Relaxed structures from a DFT study of the gas-phase protolysis Ir(C2H4)2Cp + HI → Ir(C2H4)2I + CpH

They can include metastable forms and fragments. Learned potentials proposed many of the starting structures.

A free molecule (4 C, 8 H, 1 I and 1 Ir atoms, singlet), relaxed in ωB97X-D3(BJ):
14
pbc="F F F"
Ir -0.561 0.664 0.589
C 0.557 0.913 -1.116
H 0.398 0.143 -1.878
H 0.483 1.939 -1.495
C 1.408 0.635 0.007
H 1.891 -0.344 0.09
H 1.972 1.452 0.471
C -1.3 -1.136 -0.199
H -0.973 -1.375 -1.216
H -2.392 -1.142 -0.073
C -0.461 -1.408 0.911
H -0.906 -1.624 1.893
H 0.525 -1.862 0.765
I -0.642 3.144 1.251

The products' complex (9 C, 14 H, 1 I and 1 Ir atoms, singlet), relaxed in ωB97X-D3(BJ):
25
pbc="F F F"
Ir 0.035 0.008 -0.281
C 2.215 0.091 -0.083
H 2.666 -0.874 -0.335
H 2.515 0.486 0.891
C 1.812 0.957 -1.112
H 1.749 2.034 -0.938
H 1.945 0.675 -2.159
C 0.342 -2.163 -0.309
H 1.261 -2.442 0.212
H -0.564 -2.654 0.06
C 0.359 -1.686 -1.626
H 1.305 -1.558 -2.161
H -0.514 -1.825 -2.264
C -2.193 1.295 0.696
H -2.82 1.617 1.55
C -1.886 -0.201 0.695
H -2.627 -0.968 0.458
C -0.827 -0.415 1.651
H -0.59 -1.327 2.199
C -0.097 0.814 1.732
H 0.803 0.983 2.322
C -0.733 1.726 0.835
H -0.38 2.747 0.682
I -1.124 1.043 -2.478
H -2.651 1.638 -0.237

The reactants' complex (9 C, 14 H, 1 I and 1 Ir atoms, singlet), relaxed in ωB97X-D3(BJ):
25
pbc="F F F"
Ir 0.203 0.048 -0.114
C 0.252 -2.037 0.214
H -0.446 -2.623 -0.394
H 0.216 -2.291 1.28
C 1.487 -1.599 -0.365
H 1.716 -1.859 -1.402
H 2.378 -1.523 0.269
C 0.014 0.069 -2.209
H 0.594 -0.695 -2.735
H 0.144 1.075 -2.624
C -1.241 -0.291 -1.621
H -1.599 -1.322 -1.707
H -2.051 0.447 -1.584
C -0.169 0.848 1.98
H -0.642 0.268 2.772
C 1.231 0.866 1.662
H 2.009 0.324 2.201
C 1.44 1.767 0.564
H 2.396 2.041 0.123
C 0.15 2.249 0.169
H -0.051 2.949 -0.641
C -0.835 1.696 1.057
H -1.909 1.876 1.016
I -3.35 -1.376 1.384
H -1.934 -0.907 0.707
